Relaxed point defects in YNbSe2O8 (Cmce)

Each is one defect in a periodic cell, named by the atoms that it adds and removes. Nearby atoms may have rearranged, and its site needn't be the most stable one. Unless it was free, the lattice is the bulk crystal's, which may come from another functional.

Ga in place of one Se atom (GaNb16O128Se31Y16, atomic moments summing to 0.8 μB), loosely relaxed in r2SCAN:
192
Lattice="7.5825 -7.9638 0 -7.5825 -7.9638 0 0 0 -21.5733" pbc="T T T"
Y -1.873 -8.06 -21.559
Y 1.867 -8.065 -21.556
Y -1.926 -4.064 -21.571
Y 1.923 -4.063 -21.57
O -0.004 -15.362 -20.583
O -5.106 -6.025 -20.483
O 5.09 -6.026 -20.496
O 1.284 -10.225 -20.358
O -2.454 -6.04 -20.429
O 2.439 -6.041 -20.414
O -1.351 -2.037 -20.385
O 1.342 -2.036 -20.402
O -3.771 -11.452 -20.33
O 3.767 -11.452 -20.329
O -1.291 -10.23 -20.339
O -0.005 -7.521 -20.32
O -3.801 -8.16 -20.151
O -0.002 -4.153 -20.164
O 3.794 -8.16 -20.147
O 0.005 -12.476 -19.903
Se -3.807 -6.559 -19.486
Se 3.802 -6.557 -19.488
Se 0.001 -2.559 -19.469
Se 0.005 -10.742 -19.355
Ga 0.013 -14.4 -19.063
Se 0.008 -6.804 -18.761
Se -3.755 -10.83 -18.741
Se 3.773 -10.832 -18.739
O 1.329 -7.716 -18.151
O -2.499 -3.837 -18.187
O 2.492 -3.8 -18.188
O -2.439 -11.767 -18.111
O 2.433 -11.735 -18.104
O -1.34 -7.676 -18.147
O -6.149 -7.123 -18.093
O 6.166 -7.087 -18.082
O -3.75 -7.699 -16.671
O 3.75 -7.717 -16.675
O 0.004 -3.727 -16.707
O 0.004 -11.888 -16.647
O -5.739 -9.666 -16.48
O 5.727 -9.656 -16.533
Nb -5.706 -7.799 -16.365
Nb 5.76 -7.792 -16.358
O -1.815 -9.729 -16.153
O 1.906 -5.689 -16.163
Nb -1.856 -3.854 -16.207
Nb 1.943 -3.854 -16.18
Nb -1.852 -11.887 -16.105
Nb 1.95 -11.87 -16.071
O 1.78 -9.723 -16.118
Nb -1.875 -7.893 -16.137
Nb 1.914 -7.889 -16.148
O -1.918 -5.682 -16.118
O -2.058 -13.676 -15.816
O 2.035 -13.674 -15.835
O 0.003 -15.688 -15.683
O -3.804 -11.557 -15.682
O 3.813 -11.538 -15.681
O -0.005 -7.611 -15.667
O 5.106 -7.855 -14.233
O -5.106 -7.837 -14.228
O -2.448 -7.663 -14.172
O 2.451 -7.633 -14.179
O -1.336 -3.479 -14.235
O 1.335 -3.533 -14.226
O -1.316 -11.57 -14.13
O 1.324 -11.592 -14.118
Se -3.873 -6.802 -13.662
Se 3.894 -6.8 -13.663
Se 0.01 -10.623 -13.567
Se 0.016 -2.619 -13.595
Se 0.003 -14.423 -12.91
Se -3.81 -10.416 -12.885
Se 3.82 -10.412 -12.882
Se 0.005 -6.417 -12.895
O 0.003 -8.015 -12.216
O -3.776 -4.047 -12.208
O 3.782 -4.048 -12.206
O 0 -0.063 -12.166
O -1.336 -13.861 -11.993
O 1.337 -13.862 -11.984
O 0 -11.229 -11.973
O 2.472 -9.882 -11.953
O -3.819 -7.341 -12.03
O 3.825 -7.348 -12.033
O -1.33 -5.891 -11.954
O 0.001 -3.341 -12.045
O -5.138 -9.894 -11.927
O -2.47 -9.882 -11.947
O 5.139 -9.893 -11.912
O 1.334 -5.892 -11.944
Y -1.871 -11.904 -10.798
Y 1.875 -11.905 -10.799
Y -5.658 -7.926 -10.772
Y -1.934 -7.919 -10.813
Y 1.939 -7.918 -10.814
Y 5.662 -7.927 -10.768
Y -1.864 -3.947 -10.781
Y 1.868 -3.948 -10.78
O -0.003 -12.519 -9.56
O -1.342 -9.943 -9.609
O 1.339 -9.945 -9.623
O -5.136 -5.963 -9.613
O -2.468 -5.971 -9.631
O 2.464 -5.969 -9.612
O 5.132 -5.964 -9.628
O -0.002 -4.57 -9.552
O -1.335 -1.992 -9.587
O 1.331 -1.993 -9.607
O -3.788 -8.529 -9.541
O 3.783 -8.529 -9.541
O 0.003 -15.792 -9.355
O -3.786 -11.803 -9.377
O 3.79 -11.804 -9.378
O 0.002 -7.817 -9.403
Se 0.005 -9.397 -8.691
Se -3.792 -5.429 -8.683
Se 3.802 -5.427 -8.681
Se 0.006 -1.453 -8.659
Se 0.009 -13.145 -7.97
Se 0.011 -5.199 -7.964
Se -3.771 -9.14 -7.947
Se 3.789 -9.141 -7.947
O -1.349 -12.252 -7.387
O 1.317 -12.186 -7.391
O -5.131 -8.242 -7.376
O -2.471 -8.168 -7.373
O 2.438 -8.239 -7.368
O 5.098 -8.174 -7.381
O -1.347 -4.305 -7.385
O 1.316 -4.233 -7.39
O -0.017 -8.075 -5.906
O -3.807 -4.1 -5.933
O 3.773 -4.104 -5.933
O -0.017 -0.094 -5.929
Nb -1.829 -11.966 -5.38
Nb 1.956 -11.957 -5.425
O -1.867 -10.136 -5.417
Nb -5.612 -7.984 -5.364
Nb -1.834 -7.979 -5.397
Nb 1.967 -7.989 -5.351
Nb 5.747 -7.972 -5.415
O 1.933 -6.158 -5.379
O -5.642 -6.149 -5.367
Nb -1.823 -4.005 -5.379
Nb 1.953 -3.997 -5.424
O -1.854 -2.175 -5.432
O 1.766 -2.174 -5.362
O 1.769 -10.135 -5.346
O -2.025 -6.158 -5.308
O 5.553 -6.15 -5.302
O -0.017 -12.203 -4.901
O -3.806 -8.24 -4.878
O 3.777 -8.241 -4.881
O -0.014 -4.25 -4.893
O 2.464 -12.198 -3.408
O -2.493 -12.14 -3.399
O -1.335 -8.286 -3.387
O 6.241 -8.296 -3.428
O -6.276 -8.23 -3.416
O 1.309 -8.216 -3.375
O 2.447 -4.271 -3.416
O -2.474 -4.205 -3.407
Se -3.782 -5.195 -2.887
Se 3.799 -5.197 -2.884
Se 0.008 -1.284 -2.914
Se 0.012 -9.211 -2.837
Se 0.002 -13.467 -2.171
Se -3.767 -9.525 -2.093
Se 3.773 -9.523 -2.093
Se 0.004 -5.559 -2.1
O -3.766 -7.934 -1.419
O 3.762 -7.934 -1.414
O -0.001 -3.967 -1.41
O -1.358 -14.047 -1.307
O 1.349 -14.047 -1.289
O -0.002 -11.922 -1.344
O -3.779 -4.669 -1.26
O 3.771 -4.667 -1.259
O -0.007 -0.78 -1.296
O -5.113 -10.07 -1.18
O 5.101 -10.071 -1.159
O -0.006 -8.663 -1.216
O -1.336 -6.096 -1.167
O -2.451 -10.067 -1.116
O 2.439 -10.067 -1.14
O 1.327 -6.097 -1.147
Y -1.951 -12.082 -0.052
Y 1.95 -12.081 -0.053
Y -5.772 -8.039 -0.03
Y 5.766 -8.039 -0.027
